Relaxed surfaces of UGd2Th2O10 (C2/m)

Miller indices refer to the conventional cell with roughly a = 12.3 Å, b = 5.5 Å, c = 8.7 Å, beta = 135.0°. A slab's termination, or an adsorbate's site, needn't be the most stable one. Unless it was free, the lattice is the bulk crystal's, which may come from another functional.

A (11-2) slab (8 Gd, 40 O, 8 Th and 4 U atoms), relaxed in r2SCAN:
60
Lattice="6.6713 0 0 3.276 9.6663 0 0 0 26.9217" pbc="T T F"
O 1.881 0.015 7.939
O 5.719 1.73 7.92
O 2.227 3.853 7.936
O 5.517 5.768 7.946
O 9.025 8.027 7.893
Th 6.703 3.87 8.711
Th 3.336 5.798 8.668
U 6.663 0.029 8.756
Gd 3.274 1.932 8.781
Gd 6.596 7.721 8.79
O 4.493 0.021 9.487
O 7.814 5.84 9.471
O 4.333 7.814 9.545
O 1.057 1.847 9.555
O 4.455 3.827 9.602
O 9.911 9.658 11.047
O 3.376 2.058 11.096
O 6.543 3.877 11.089
O 3.411 5.688 11.053
O 6.622 7.711 11.067
Gd 7.74 5.797 11.842
Gd 1.114 1.934 11.893
U 4.435 3.874 11.859
Th 4.41 7.73 11.912
Th 7.7 9.659 11.86
O 5.45 2.063 12.626
O 2.346 3.901 12.588
O 5.464 5.657 12.636
O 5.51 9.655 12.671
O 8.857 7.725 12.777
O 4.41 3.874 14.145
O 1.086 1.944 14.251
O 7.804 5.942 14.286
O 4.25 7.697 14.334
O 7.817 9.536 14.295
Th 2.186 3.869 15.01
Gd 5.483 9.665 15.028
Th 5.568 1.939 15.061
Gd 5.527 5.801 15.08
U 8.833 7.725 15.062
O 6.724 7.722 15.833
O 9.891 9.541 15.826
O 3.356 1.941 15.874
O 6.646 3.888 15.855
O 3.186 5.91 15.869
O 8.813 7.771 17.319
O 2.264 0.086 17.367
O 5.498 1.912 17.434
O 2.263 3.784 17.376
O 5.453 5.758 17.451
Gd 0.046 0.001 18.14
Gd 6.672 3.877 18.131
U 3.329 1.904 18.165
Th 6.565 7.729 18.21
Th 3.26 5.8 18.253
O 4.273 0.202 19.001
O 1.439 1.917 18.982
O 4.242 3.571 19.029
O 7.752 5.831 18.975
O 4.369 7.746 18.985

A (31-1) slab (8 Gd, 40 O, 8 Th and 4 U atoms), relaxed in r2SCAN:
60
Lattice="6.7049 0 0 -3.3343 9.6643 0 0 0 26.9279" pbc="T T F"
O 0.135 0.388 7.861
O 3.182 1.895 7.946
O 0.148 3.532 7.941
O 3.471 5.703 8.01
O 0.078 7.711 8.02
Th 4.482 3.833 8.714
Th 1.102 9.619 8.729
U 1.105 1.897 8.799
Gd 1.256 5.859 8.777
Gd -2.092 7.595 8.795
O 2.129 0.092 9.525
O 5.608 1.91 9.547
O 2.21 3.701 9.534
O 2.383 7.794 9.5
O -1.005 5.69 9.671
O 1.118 9.615 11.042
O 1.086 1.921 11.064
O 4.486 3.953 11.07
O 1.112 5.807 11.113
O -2.065 7.559 11.123
Gd 2.25 0.014 11.885
Gd 5.581 1.888 11.878
Th 2.241 3.823 11.901
U -1.088 5.776 11.882
Th 2.287 7.751 11.862
O -0.118 4.006 12.592
O 3.5 5.794 12.615
O 3.388 1.913 12.69
O 0.003 7.591 12.654
O -3.315 9.633 12.795
O -1.115 5.811 14.133
O 2.22 3.867 14.238
O 5.726 1.774 14.336
O 2.271 7.854 14.273
O -1.225 9.651 14.313
U 6.696 0.005 15.046
Th 3.367 1.957 15.027
Gd 0.027 3.893 15.05
Gd 3.358 5.766 15.042
Th -0.012 7.693 15.065
O -2.366 7.886 15.804
O 1.162 9.638 15.815
O 1.122 1.827 15.858
O 4.523 3.859 15.864
O 1.156 5.829 15.885
O 6.613 0.091 17.258
O 3.399 2.078 17.393
O 0.001 3.87 17.38
O 3.479 5.688 17.403
O -0.109 7.651 17.427
U 4.504 3.883 18.129
Gd -2.338 7.849 18.133
Th 1.127 1.947 18.214
Th 1.172 5.825 18.199
Gd 1.018 9.585 18.15
O 2.138 0.077 18.918
O 2.196 7.733 18.907
O 5.46 2.25 18.988
O 2.427 3.885 18.981
O -1.231 5.394 19.065

A (11-2) slab with H added as an adsorbate (6 Gd, 1 H, 30 O, 6 Th and 3 U atoms, net moment 1 μB), relaxed in r2SCAN with the first 15 atoms held:
46
Lattice="6.6713 0 0 3.276 9.6663 0 0 0 23.7594" pbc="T T F"
O 9.011 8.03 6.636
O 1.865 0.019 6.69
O 5.721 1.736 6.668
O 2.221 3.855 6.672
O 5.512 5.77 6.698
Th 3.327 5.79 7.414
U 6.652 0.031 7.503
Gd 3.262 1.943 7.533
Th 6.692 3.868 7.462
Gd 6.592 7.718 7.536
O 4.488 0.028 8.229
O 7.814 5.841 8.215
O 1.06 1.861 8.316
O 4.445 3.823 8.345
O 4.312 7.807 8.29
O 6.637 0.012 9.808
O 3.322 2.002 9.837
O 6.569 3.914 9.848
O 6.611 7.74 9.804
O 3.419 5.691 9.86
Th 4.411 0.04 10.579
Gd 1.107 1.958 10.646
U 4.44 3.883 10.628
Gd 7.752 5.793 10.593
Th 4.424 7.732 10.657
O 5.437 2.108 11.469
O 2.275 3.849 11.479
O 5.591 5.786 11.527
O 8.847 7.777 11.512
O 5.489 9.641 11.507
O 7.792 9.657 12.978
O 1.026 1.867 13.092
O 4.406 3.965 13.052
O 7.988 5.952 13.099
O 4.224 7.668 13.134
Gd 2.261 0.022 13.739
U 8.82 7.822 13.726
Th 5.511 2.007 13.84
Th 2.189 3.789 13.802
Gd 5.653 5.792 13.758
O 3.328 1.928 14.611
O 6.68 3.905 14.611
O 6.942 7.793 14.563
O 9.703 9.384 14.681
O 3.328 5.856 14.99
H 3.313 5.943 15.948

A (11-2) slab with H added as an adsorbate (6 Gd, 1 H, 30 O, 6 Th and 3 U atoms, net moment 1 μB), relaxed in r2SCAN with the first 15 atoms held:
46
Lattice="6.6713 0 0 3.276 9.6663 0 0 0 23.7594" pbc="T T F"
O 9.011 8.03 6.636
O 1.865 0.019 6.69
O 5.721 1.736 6.668
O 2.221 3.855 6.672
O 5.512 5.77 6.698
Th 3.327 5.79 7.414
U 6.652 0.031 7.503
Gd 3.262 1.943 7.533
Th 6.692 3.868 7.462
Gd 6.592 7.718 7.536
O 4.488 0.028 8.229
O 7.814 5.841 8.215
O 1.06 1.861 8.316
O 4.445 3.823 8.345
O 4.312 7.807 8.29
O 6.625 0.018 9.824
O 3.331 2.015 9.835
O 3.388 5.688 9.834
O 6.602 7.732 9.829
O 6.595 3.89 9.852
Th 4.403 0.03 10.599
U 4.437 3.887 10.613
Gd 7.735 5.789 10.608
Gd 1.102 1.969 10.664
Th 4.397 7.742 10.651
O 2.192 0.04 11.508
O 5.413 2.079 11.499
O 2.382 3.857 11.527
O 5.473 5.727 11.488
O 8.847 7.715 11.532
O 7.782 5.826 13.03
O 7.774 9.592 13
O 0.992 2.01 13.15
O 4.319 7.731 13.07
O 4.513 3.931 13.24
Gd 2.199 0.039 13.747
Gd 5.54 5.908 13.741
Th 2.289 3.888 13.825
U 8.83 7.707 13.768
Th 5.477 1.867 13.86
O 3.32 1.918 14.621
O 6.943 7.733 14.604
O 9.756 9.404 14.645
O 3.119 6.052 14.665
O 6.688 3.945 15.053
H 6.683 4.068 16.007

A (11-2) slab with H added as an adsorbate (6 Gd, 1 H, 30 O, 6 Th and 3 U atoms, net moment 1 μB), relaxed in r2SCAN with the first 15 atoms held:
46
Lattice="6.6713 0 0 3.276 9.6663 0 0 0 23.7594" pbc="T T F"
O 9.011 8.03 6.636
O 1.865 0.019 6.69
O 5.721 1.736 6.668
O 2.221 3.855 6.672
O 5.512 5.77 6.698
Th 3.327 5.79 7.414
U 6.652 0.031 7.503
Gd 3.262 1.943 7.533
Th 6.692 3.868 7.462
Gd 6.592 7.718 7.536
O 4.488 0.028 8.229
O 7.814 5.841 8.215
O 1.06 1.861 8.316
O 4.445 3.823 8.345
O 4.312 7.807 8.29
O 6.62 0.008 9.816
O 6.599 3.866 9.803
O 3.363 5.668 9.842
O 6.614 7.724 9.827
O 3.328 2.072 9.885
Th 4.414 0.007 10.613
U 4.391 3.871 10.622
Gd 7.721 5.753 10.58
Th 4.418 7.734 10.636
Gd 1.065 1.977 10.667
O 2.228 0.026 11.472
O 5.407 2.058 11.511
O 5.473 5.635 11.454
O 8.894 7.729 11.504
O 2.161 3.896 11.565
O 4.371 7.701 13.01
O 0.963 1.864 13.124
O 4.32 3.901 13.103
O 7.73 6.072 13.087
O 7.757 9.464 13.067
Gd 2.177 0.017 13.733
U 8.911 7.704 13.723
Th 2.099 3.829 13.831
Gd 5.465 5.763 13.753
Th 5.444 1.986 13.86
O 3.274 1.91 14.609
O 6.589 3.89 14.622
O 3.126 6.073 14.632
O 9.776 9.266 14.669
O 6.637 7.743 14.93
H 6.692 7.781 15.889

A (11-2) slab with H added as an adsorbate (6 Gd, 1 H, 30 O, 6 Th and 3 U atoms, net moment 1 μB), relaxed in r2SCAN with the first 15 atoms held:
46
Lattice="6.6713 0 0 3.276 9.6663 0 0 0 23.7594" pbc="T T F"
O 9.011 8.03 6.636
O 1.865 0.019 6.69
O 5.721 1.736 6.668
O 2.221 3.855 6.672
O 5.512 5.77 6.698
Th 3.327 5.79 7.414
U 6.652 0.031 7.503
Gd 3.262 1.943 7.533
Th 6.692 3.868 7.462
Gd 6.592 7.718 7.536
O 4.488 0.028 8.229
O 7.814 5.841 8.215
O 1.06 1.861 8.316
O 4.445 3.823 8.345
O 4.312 7.807 8.29
O 6.651 0.021 9.844
O 3.332 1.996 9.831
O 3.399 5.7 9.836
O 6.609 7.749 9.813
O 6.571 3.896 9.851
Th 4.435 0.04 10.604
U 4.41 3.9 10.622
Gd 7.725 5.785 10.579
Gd 1.117 1.969 10.659
Th 4.422 7.75 10.66
O 5.401 2.119 11.501
O 2.312 3.856 11.473
O 5.483 5.781 11.499
O 8.846 7.706 11.502
O 5.562 9.664 11.541
O 7.786 5.858 12.968
O 1.027 1.911 13.082
O 4.384 4.001 13.133
O 4.217 7.809 13.136
O 7.973 9.578 13.079
Gd 5.59 5.828 13.747
U 8.807 7.656 13.711
Gd 2.303 0.073 13.772
Th 2.158 3.863 13.813
Th 5.524 2.083 13.869
O 3.337 1.942 14.61
O 6.939 7.73 14.559
O 6.658 3.938 14.658
O 3.008 6.11 14.69
O 3.303 9.63 14.995
H 3.305 9.519 15.951

A (11-2) slab (6 Gd, 30 O, 6 Th and 3 U atoms), relaxed in r2SCAN with the first 15 atoms held:
45
Lattice="6.6713 0 0 3.276 9.6663 0 0 0 23.7594" pbc="T T F"
O 9.011 8.03 6.636
O 1.865 0.019 6.69
O 5.721 1.736 6.668
O 2.221 3.855 6.672
O 5.512 5.77 6.698
Th 3.327 5.79 7.414
U 6.652 0.031 7.503
Gd 3.262 1.943 7.533
Th 6.692 3.868 7.462
Gd 6.592 7.718 7.536
O 4.488 0.028 8.229
O 7.814 5.841 8.215
O 1.06 1.861 8.316
O 4.445 3.823 8.345
O 4.312 7.807 8.29
O 6.636 0.014 9.795
O 6.522 3.872 9.844
O 3.4 5.646 9.824
O 6.606 7.718 9.809
O 3.373 2.075 9.86
U 4.416 3.867 10.628
Gd 7.74 5.789 10.591
Th 7.701 9.662 10.607
Gd 1.091 1.946 10.665
Th 4.406 7.738 10.65
O 2.225 0.014 11.448
O 5.433 2.088 11.43
O 2.307 3.863 11.411
O 5.459 5.659 11.399
O 8.867 7.721 11.46
O 4.386 3.91 12.91
O 7.775 5.874 12.942
O 1.015 1.892 13.041
O 4.341 7.707 13.028
O 7.796 9.596 12.967
Gd 2.24 0.013 13.722
Gd 5.571 5.793 13.725
Th 5.503 1.945 13.84
Th 2.138 3.865 13.792
U 8.851 7.702 13.756
O 3.319 1.965 14.557
O 6.612 3.88 14.58
O 3.112 5.998 14.591
O 6.962 7.715 14.565
O 9.764 9.364 14.624
